Relaxed surfaces of Ga11N11FH (Pmn21)

Miller indices refer to the conventional cell with roughly a = 3.2 Å, b = 32.4 Å, c = 5.2 Å. A slab's termination, or an adsorbate's site, needn't be the most stable one. Unless it was free, the lattice is the bulk crystal's, which may come from another functional.

A (010) slab (2 F, 22 Ga, 2 H and 22 N atoms), relaxed in r2SCAN+D3(BJ):
48
Lattice="3.1796 0 0 0 5.1742 0 0 0 45.5814" pbc="T T F"
F 1.59 0.768 7.004
H 1.59 2.876 7.663
Ga 1.59 0.016 8.603
N 1.59 3.25 8.616
N 0 0.63 9.527
Ga 0 2.56 9.494
N 0 3.213 11.327
Ga 0 5.165 11.352
N 1.59 0.627 12.266
Ga 1.59 2.576 12.252
N 1.59 3.215 14.087
Ga 1.59 5.164 14.096
N 0 0.628 15.009
Ga 0 2.577 15.004
N 0 3.215 16.838
Ga 0 5.164 16.841
N 1.59 0.628 17.754
Ga 1.59 2.577 17.753
N 1.59 3.215 19.586
Ga 1.59 5.164 19.587
N 0 0.628 20.501
Ga 0 2.577 20.501
N 0 3.215 22.334
Ga 0 5.164 22.334
N 1.59 0.628 23.248
Ga 1.59 2.577 23.248
N 1.59 3.215 25.081
Ga 1.59 5.164 25.081
N 0 0.628 25.995
Ga 0 2.577 25.994
N 0 3.215 27.827
Ga 0 5.164 27.829
N 1.59 0.628 28.744
Ga 1.59 2.577 28.741
N 1.59 3.215 30.572
Ga 1.59 5.164 30.578
N 0 0.628 31.495
Ga 0 2.577 31.486
N 0 3.214 33.316
Ga 0 5.164 33.329
Ga 1.59 2.578 34.23
N 1.59 0.626 34.254
N 1.59 3.217 36.054
Ga 1.59 5.147 36.088
N 0 0.663 36.965
Ga 0 2.603 36.978
H 0 0.289 37.919
F 0 3.355 38.577

A (010) slab (4 F, 44 Ga, 4 H and 44 N atoms), relaxed in r2SCAN+D3(BJ) with the first 52 atoms held:
96
Lattice="3.1796 0 0 0 5.1742 0 0 0 77.9175" pbc="T T F"
N 0 3.216 22.334
Ga 0 5.165 22.334
N 1.59 0.629 23.247
Ga 1.59 2.578 23.248
N 1.59 3.216 25.08
Ga 1.59 5.165 25.08
N 0 0.629 25.993
Ga 0 2.578 25.994
N 0 3.217 27.826
Ga 0 5.165 27.826
N 1.59 0.629 28.74
Ga 1.59 2.578 28.739
N 1.59 3.217 30.572
Ga 1.59 5.165 30.573
N 0 0.629 31.487
Ga 0 2.578 31.484
N 0 3.216 33.317
Ga 0 5.167 33.321
N 1.59 0.628 34.238
Ga 1.59 2.577 34.227
N 1.59 3.221 36.061
Ga 1.59 5.153 36.075
N 0 0.661 36.914
Ga 0 2.584 36.953
H 0 0.362 37.893
F 0 3.267 38.611
F 1.59 0.68 39.306
H 1.59 2.949 40.024
N 1.59 3.248 41.003
Ga 1.59 5.172 40.965
Ga 0 2.566 41.842
N 0 0.634 41.857
N 0 3.215 43.679
Ga 0 5.164 43.69
N 1.59 0.629 44.601
Ga 1.59 2.579 44.597
N 1.59 3.216 46.431
Ga 1.59 5.165 46.433
N 0 0.629 47.346
Ga 0 2.578 47.345
N 0 3.216 49.178
Ga 0 5.165 49.178
N 1.59 0.629 50.091
Ga 1.59 2.578 50.092
N 1.59 3.216 51.924
Ga 1.59 5.165 51.924
N 0 0.629 52.837
Ga 0 2.578 52.838
N 0 3.216 54.671
Ga 0 5.165 54.67
N 1.59 0.629 55.583
Ga 1.59 2.578 55.584
F 1.59 0.768 7.004
H 1.59 2.876 7.663
Ga 1.59 0.016 8.603
N 1.59 3.25 8.616
N 0 0.63 9.527
Ga 0 2.56 9.494
N 0 3.213 11.327
Ga 0 5.165 11.352
N 1.59 0.627 12.266
Ga 1.59 2.576 12.252
N 1.59 3.215 14.087
Ga 1.59 5.164 14.096
N 0 0.628 15.009
Ga 0 2.577 15.004
N 0 3.215 16.838
Ga 0 5.164 16.841
N 1.59 0.628 17.754
Ga 1.59 2.577 17.753
N 1.59 3.215 19.586
Ga 1.59 5.164 19.587
N 0 0.628 20.501
Ga 0 2.577 20.501
N 1.59 3.215 57.417
Ga 1.59 5.164 57.417
N 0 0.628 58.331
Ga 0 2.577 58.331
N 0 3.215 60.163
Ga 0 5.164 60.165
N 1.59 0.628 61.08
Ga 1.59 2.577 61.077
N 1.59 3.215 62.908
Ga 1.59 5.164 62.914
N 0 0.628 63.831
Ga 0 2.577 63.822
N 0 3.214 65.652
Ga 0 5.164 65.666
N 1.59 0.626 66.59
Ga 1.59 2.578 66.566
N 1.59 3.217 68.39
Ga 1.59 5.147 68.424
N 0 0.663 69.301
Ga 0 2.603 69.314
H 0 0.289 70.255
F 0 3.355 70.913
